Relaxed surfaces of BeCu2Pt6 (P-31m)

Miller indices refer to the conventional cell with roughly a = 4.7 Å, c = 6.5 Å. A slab's termination, or an adsorbate's site, needn't be the most stable one. Unless it was free, the lattice is the bulk crystal's, which may come from another functional.

A (0001) slab (2 Be, 4 Cu and 12 Pt atoms), relaxed in r2SCAN:
18
Lattice="4.7358 0 0 -2.3679 4.1013 0 0 0 24.667" pbc="T T F"
Pt 3.196 0 7.133
Pt 0.77 1.334 7.133
Pt -1.598 2.768 7.133
Be 0 0 9.096
Cu 2.368 1.367 9.116
Cu 0 2.734 9.116
Pt 1.555 0 11.114
Pt -0.778 1.347 11.114
Pt 1.59 2.755 11.114
Pt 3.181 0 13.553
Pt 0.778 1.347 13.553
Pt -1.59 2.755 13.553
Be 0 0 15.571
Cu 2.368 1.367 15.551
Cu 0 2.734 15.551
Pt 1.54 0 17.534
Pt -0.77 1.334 17.534
Pt 1.598 2.768 17.534
